Relaxed structures from a DFT study of these cases:
- the reaction O-[C4H12NSi]* + Ru(EtCp)2 → O-Ru(EtCp)* + [C4H12NSi]EtCp (Ru(EtCp)2 = bis(ethylcyclopentadienyl)ruthenium) at a full inhibitor layer of bis(dimethylamino)dimethylsilane (bound by SiMe2(NMe2)2 + H* → SiC4H12N* + C2H7N; 0.7 per nm²) on methylated amorphous SiO2 (a model of SiOCH), with 2.8 Si-CH3 and 1.4 OH per nm²
- the reaction O-H* + Ru(EtCp)2 → O-Ru(EtCp)* + EtCpH (Ru(EtCp)2 = bis(ethylcyclopentadienyl)ruthenium) at a full inhibitor layer of bis(dimethylamino)dimethylsilane (bound by SiMe2(NMe2)2 + H* → SiC4H12N* + C2H7N; 0.7 per nm²) on methylated amorphous SiO2 (a model of SiOCH), with 2.8 Si-CH3 and 1.4 OH per nm²
- bis(ethylcyclopentadienyl)ruthenium adsorbed on a full inhibitor layer of bis(dimethylamino)dimethylsilane (bound by SiMe2(NMe2)2 + H* → SiC4H12N* + C2H7N; 0.7 per nm²) on methylated amorphous SiO2 (a model of SiOCH), with 2.8 Si-CH3 and 1.4 OH per nm²

They can include metastable forms and reference structures, such as a clean host or a free molecule. Learned potentials proposed many of the starting structures, and made any amorphous part.

A slab (C8H31NO56Si30), relaxed in r2SCAN+rVV10 with the first 34 atoms held:
126
Lattice="12.0481 0 0 -0.1842 12.0409 0 0 0 27.5" pbc="T T F"
H 6.495 8.504 6
H 1.397 2.37 6.221
H 5.891 4.253 6.189
H 11.44 11.547 6.235
O 0.269 11.591 6.618
O 0.771 2.226 6.933
O 8.161 3.645 7.092
H 10.633 4.226 7.212
Si 6.606 3.958 7.436
Si 6.571 8.685 7.449
Si 0.771 0.764 7.654
O 7.192 10.182 7.743
H 2.94 4.14 7.884
Si 9.444 3.98 8.027
O 5.941 2.668 8.148
O 7.549 7.546 8.092
O 5.076 8.57 8.086
O 2.237 0.405 8.21
O 6.488 5.182 8.481
O 9.145 0.083 8.704
O 11.695 0.874 8.784
O 9.067 5.368 8.81
O 3.884 10.753 8.875
O 9.703 2.679 8.951
Si 7.654 6.183 8.968
Si 7.948 10.878 9
Si 3.326 0.06 9.347
Si 10.2 1.178 9.301
Si 4.285 9.267 9.312
O 8.806 9.659 9.647
O 2.968 8.441 9.835
O 6.863 11.426 10.101
O 5.329 9.28 10.562
O 2.308 11.819 10.685
Si 3.016 4.3 9.331
O 3.012 5.895 9.471
O 4.473 1.164 9.663
Si 5.367 2.515 9.67
O 4.384 3.746 9.989
O 1.802 3.603 10.151
O 7.301 6.467 10.514
Si 2.847 7.025 10.583
O 6.537 2.631 10.81
O 10.325 1.086 10.904
Si 9.201 9.483 11.214
O 1.406 6.79 11.294
O 11.728 3.258 11.541
O 10.678 10.03 11.484
O 4.132 7.035 11.587
Si 1.299 3.315 11.665
O 9.017 7.969 11.72
Si 7.093 11.47 11.714
Si 10.469 2.329 11.93
O 9.044 3.155 11.875
Si 7.671 7.094 11.949
Si 4.968 8.403 11.918
Si 7.58 2.414 12.037
Si 2.003 0.295 12.13
O 7.935 0.849 12.056
O 8.173 10.352 12.097
O 1.971 1.929 12.209
O 0.311 11.841 12.33
O 6.408 7.968 12.518
O 1.681 4.571 12.649
O 5.863 11.277 12.746
Si 1.152 6.119 12.758
Si 11.436 10.61 12.787
O 3.98 9.256 12.866
O 7.992 5.959 13.026
O 0.29 9.362 13.274
O 2.732 11.616 13.261
O 10.77 1.816 13.419
O 11.692 6.121 13.364
O 7.075 2.758 13.54
H 9.22 3.897 13.738
O 1.924 7.165 13.748
O 10.408 11.239 13.889
Si 3.353 10.281 13.958
Si 1.135 8.484 14.342
Si 5.962 11.254 14.411
Si 10.326 0.698 14.506
O 9.176 4.291 14.62
Si 8.492 5.776 14.566
H 7.053 9.119 14.705
H 8.271 10.385 14.726
O 8.771 0.995 14.816
O 6.219 0.734 14.939
Si 7.385 1.86 14.907
Si 11.281 6.502 14.932
O 9.691 6.829 14.939
O 2.277 9.483 14.88
O 4.526 10.723 14.95
H 2.346 1.388 15.095
H 1.278 2.792 15.123
C 7.266 10.132 15.051
H 6.227 5.446 15.427
O 0.046 7.872 15.372
C 1.764 2.041 15.75
C 7.09 6.045 15.721
H 6.796 7.096 15.688
O 11.168 0.876 15.846
H 11.35 4.217 15.831
H 0.825 5.085 16.126
C 11.785 5.178 16.104
H 7.234 10.136 16.143
H 2.466 2.567 16.402
C 7.267 2.765 16.498
H 6.354 3.357 16.556
Si 0.498 1.089 16.723
H 8.123 3.405 16.688
H 7.349 5.805 16.752
H 3.14 0.083 17.031
H 11.458 5.433 17.115
N 0.929 11.561 17.066
H 7.216 2.006 17.283
H 2.666 10.409 17.295
H 11.08 10.682 17.262
H 0.386 9.561 17.401
C 2.297 11.412 17.53
C 0.045 10.57 17.654
H 11.565 2.974 18.015
C 12.007 2.004 18.252
H 2.391 11.558 18.618
H 11.26 1.423 18.799
H 0.002 10.642 18.753
H 0.803 2.177 18.925

A slab (C22H49NO56RuSi30), relaxed in r2SCAN+rVV10 with the first 34 atoms held:
159
Lattice="12.0481 0 0 -0.1842 12.0409 0 0 0 30" pbc="T T F"
H 6.495 8.504 6
H 1.397 2.37 6.221
H 5.891 4.253 6.189
H 11.44 11.547 6.235
O 0.269 11.591 6.618
O 0.771 2.226 6.933
O 8.161 3.645 7.092
H 10.633 4.226 7.212
Si 6.606 3.958 7.436
Si 6.571 8.685 7.449
Si 0.771 0.764 7.654
O 7.192 10.182 7.744
H 2.94 4.14 7.884
Si 9.444 3.98 8.027
O 5.941 2.668 8.148
O 7.549 7.546 8.092
O 5.076 8.57 8.086
O 2.237 0.405 8.21
O 6.488 5.182 8.481
O 9.145 0.083 8.704
O 11.695 0.874 8.784
O 9.067 5.368 8.81
O 3.884 10.753 8.875
O 9.703 2.679 8.951
Si 7.654 6.183 8.968
Si 7.948 10.878 9.001
Si 3.326 0.06 9.346
Si 10.2 1.178 9.301
Si 4.285 9.267 9.312
O 8.806 9.659 9.647
O 2.968 8.441 9.835
O 6.863 11.426 10.101
O 5.329 9.28 10.562
O 2.308 11.819 10.685
Si 3.013 4.294 9.329
O 3.037 5.891 9.446
O 4.475 1.159 9.661
Si 5.364 2.513 9.663
O 4.375 3.735 9.994
O 1.792 3.608 10.151
O 7.316 6.46 10.52
Si 2.858 7.015 10.559
O 6.549 2.636 10.776
O 10.316 1.084 10.908
O 1.402 6.775 11.234
Si 9.195 9.494 11.22
O 10.659 10.065 11.512
O 11.729 3.228 11.561
O 4.136 7.024 11.573
Si 1.297 3.307 11.668
O 9.024 7.977 11.724
Si 7.082 11.475 11.712
O 9.04 3.156 11.872
Si 4.975 8.389 11.91
Si 10.457 2.315 11.957
Si 7.573 2.426 12.014
Si 7.687 7.089 11.955
Si 2.001 0.295 12.132
O 7.913 0.857 12.06
O 8.153 10.349 12.101
O 1.992 1.931 12.213
O 0.301 11.867 12.344
O 6.412 7.951 12.518
O 1.673 4.578 12.636
Si 1.137 6.124 12.698
O 5.843 11.273 12.731
Si 11.397 10.664 12.819
O 3.989 9.241 12.86
O 8.029 5.966 13.043
O 11.666 6.152 13.275
O 0.243 9.411 13.333
O 2.721 11.597 13.26
O 10.715 1.839 13.464
O 7.009 2.796 13.487
O 1.904 7.181 13.68
H 9.223 3.846 13.834
Si 3.352 10.262 13.944
O 10.374 11.3 13.92
Si 1.124 8.478 14.324
Si 5.938 11.279 14.392
Si 10.266 0.755 14.604
Si 8.494 5.771 14.591
O 9.094 4.254 14.7
H 7.063 9.174 14.729
H 8.266 10.458 14.73
O 8.669 1.051 14.805
O 6.13 0.77 14.887
Si 7.286 1.91 14.862
Si 11.326 6.445 14.876
O 2.292 9.448 14.868
O 4.52 10.71 14.946
O 9.739 6.76 14.981
C 7.264 10.196 15.057
H 6.174 5.695 15.395
O 0.07 7.813 15.36
H 11.581 4.093 15.606
H 11.705 10.375 15.623
C 7.103 6.157 15.73
H 6.953 7.238 15.745
H 1.417 0.548 15.78
H 1.017 5.043 15.8
H 3.931 1.64 15.88
C -0.072 5.066 15.9
O 11.026 0.994 15.96
H 6.261 3.626 16.245
H 7.229 10.219 16.15
H 2.463 2.529 16.314
C 7.039 2.881 16.404
C 0.214 10.731 16.47
C 1.074 11.901 16.598
C 3.436 2.191 16.683
H 7.941 3.387 16.733
H 7.306 5.837 16.753
H 4.036 3.079 16.898
H 11.751 5.232 16.955
H 6.683 2.213 17.192
H 10.263 3.249 17.253
H 4.913 11.33 17.295
H 8.715 1.034 17.413
H 2.855 10.948 17.401
Ru 11.494 0.034 17.722
C 2.066 11.667 17.707
C 0.194 10.152 17.763
H 6.541 0.102 17.908
H 11.673 9.283 18.063
C 9.382 0.824 18.235
Si 3.231 1.163 18.232
C 5.394 11.699 18.201
C 10.451 3.195 18.328
H 11.468 3.56 18.487
C 1.055 10.946 18.594
C 10.365 1.771 18.743
H 9.492 5.109 18.708
H 8.739 10.754 18.724
H 5.624 10.833 18.841
N 4.74 0.614 18.892
C 9.315 11.647 18.899
H 8.436 3.717 18.97
H 1.444 2.567 19.11
C 9.458 4.084 19.084
C 2.414 2.26 19.506
H 2.729 9.018 19.549
C 11.122 1.092 19.707
H 3.003 3.167 19.666
C 10.463 11.772 19.743
H 6.335 1.687 19.779
H 3.5 10.579 19.863
C 5.401 1.169 20.05
C 1.336 10.62 20.027
H 9.687 4.104 20.152
C 2.69 9.916 20.169
H 11.918 1.504 20.305
H 0.552 9.971 20.425
H 10.836 11.002 20.397
H 2.256 1.783 20.475
H 4.759 1.88 20.567
H 1.342 11.53 20.637
H 5.673 0.377 20.764
H 2.858 9.623 21.207

A slab (C11H28O56RuSi29), relaxed in r2SCAN+rVV10 with the first 34 atoms held:
125
Lattice="12.0481 0 0 -0.1842 12.0409 0 0 0 30" pbc="T T F"
H 6.495 8.504 6
H 1.397 2.37 6.221
H 5.891 4.253 6.189
H 11.44 11.547 6.235
O 0.269 11.591 6.618
O 0.771 2.226 6.933
O 8.161 3.645 7.092
H 10.633 4.226 7.212
Si 6.606 3.958 7.436
Si 6.571 8.685 7.449
Si 0.771 0.764 7.654
O 7.192 10.182 7.744
H 2.94 4.14 7.884
Si 9.444 3.98 8.027
O 5.941 2.668 8.148
O 7.549 7.546 8.092
O 5.076 8.57 8.086
O 2.237 0.405 8.21
O 6.488 5.182 8.481
O 9.145 0.083 8.704
O 11.695 0.874 8.784
O 9.067 5.368 8.81
O 3.884 10.753 8.875
O 9.703 2.679 8.951
Si 7.654 6.183 8.968
Si 7.948 10.878 9.001
Si 3.326 0.06 9.346
Si 10.2 1.178 9.301
Si 4.285 9.267 9.312
O 8.806 9.659 9.647
O 2.968 8.441 9.835
O 6.863 11.426 10.101
O 5.329 9.28 10.562
O 2.308 11.819 10.685
Si 3.017 4.297 9.33
O 3.013 5.892 9.466
O 4.473 1.164 9.661
Si 5.368 2.514 9.671
O 4.385 3.746 9.989
O 1.803 3.598 10.148
O 7.306 6.46 10.517
Si 2.848 7.023 10.577
O 6.535 2.626 10.813
O 10.324 1.088 10.903
Si 9.201 9.483 11.213
O 1.403 6.792 11.283
O 11.724 3.263 11.53
O 10.677 10.031 11.48
O 4.131 7.032 11.583
Si 1.295 3.313 11.661
O 9.019 7.968 11.718
Si 7.092 11.468 11.715
Si 10.467 2.333 11.929
O 9.039 3.156 11.872
Si 4.967 8.4 11.916
Si 7.58 2.41 12.039
Si 7.676 7.091 11.95
Si 2.003 0.294 12.132
O 7.936 0.845 12.059
O 8.168 10.345 12.099
O 1.964 1.928 12.21
O 0.315 11.828 12.33
O 6.406 7.96 12.515
O 1.683 4.574 12.638
Si 1.154 6.119 12.744
O 5.861 11.274 12.745
Si 11.425 10.612 12.789
O 3.978 9.248 12.868
O 8.009 5.969 13.039
O 0.259 9.353 13.292
O 2.737 11.616 13.259
O 10.77 1.826 13.414
O 11.694 6.126 13.352
O 7.073 2.75 13.544
O 1.926 7.169 13.734
H 9.215 3.883 13.759
O 10.395 11.247 13.879
Si 3.352 10.282 13.954
Si 1.13 8.476 14.337
Si 5.963 11.243 14.409
Si 10.35 0.712 14.518
H 7.142 9.132 14.543
O 9.17 4.285 14.637
Si 8.504 5.777 14.579
O 8.788 1.012 14.829
O 6.241 0.715 14.949
Si 7.394 1.856 14.912
Si 11.306 6.466 14.933
O 2.261 9.494 14.876
H 8.277 10.438 14.867
O 4.528 10.713 14.95
O 9.718 6.809 14.97
C 7.258 10.098 15.036
H 6.228 5.489 15.432
O 0.067 7.843 15.386
H 11.477 4.14 15.719
C 7.101 6.071 15.728
H 6.827 7.128 15.692
O 11.255 0.888 15.826
H 0.89 5.076 16.089
C 11.846 5.11 16.052
H 7.097 9.952 16.107
C 7.251 2.77 16.497
H 6.353 3.386 16.528
H 8.119 3.389 16.705
H 7.353 5.826 16.761
H 10.497 9.256 16.797
H 11.488 5.282 17.069
H 1.245 9.479 17.216
H 7.16 2.018 17.284
Ru 11.047 11.932 17.475
C 10.543 9.924 17.646
H 8.477 10.812 17.751
C 9.479 10.749 18.147
C 1.003 9.534 18.278
H 0.297 7.489 18.405
C 11.715 10.172 18.45
H 2.021 7.673 18.739
H 1.764 10.167 18.742
C 1.04 8.129 18.883
C 9.995 11.497 19.26
C 11.354 11.124 19.451
H 9.638 0.198 19.828
H 0.828 8.154 19.954
H -0.015 11.554 20.172

A molecule (C11H21NSi), relaxed in r2SCAN+rVV10:
34
C11H21NSi
Si 0.129 0.809 -0.819
C 0.673 1.142 -2.578
H 1.279 0.332 -2.99
H -0.197 1.256 -3.226
H 1.262 2.06 -2.632
C -1.213 1.985 -0.296
H -2.087 1.827 -0.931
H -0.894 3.023 -0.409
H -1.532 1.831 0.735
C 1.52 1.655 1.498
N 1.489 0.969 0.227
C 2.747 0.329 -0.089
H 0.572 2.155 1.694
H 2.311 2.417 1.515
H 1.717 0.962 2.33
H 3.559 1.063 -0.185
H 2.683 -0.216 -1.032
H 3.046 -0.387 0.69
C -0.555 -0.993 -0.785
C -1.333 -1.195 0.467
C -0.756 -1.185 1.844
C 0.457 -2.099 2.012
C -2.646 -1.308 0.13
C -2.788 -1.259 -1.305
C -1.561 -1.119 -1.866
H 0.338 -1.619 -0.899
H -0.458 -0.165 2.117
H -1.54 -1.47 2.551
H 0.204 -3.132 1.764
H 0.828 -2.076 3.038
H 1.271 -1.786 1.356
H -3.463 -1.41 0.834
H -3.727 -1.326 -1.838
H -1.333 -1.07 -2.921
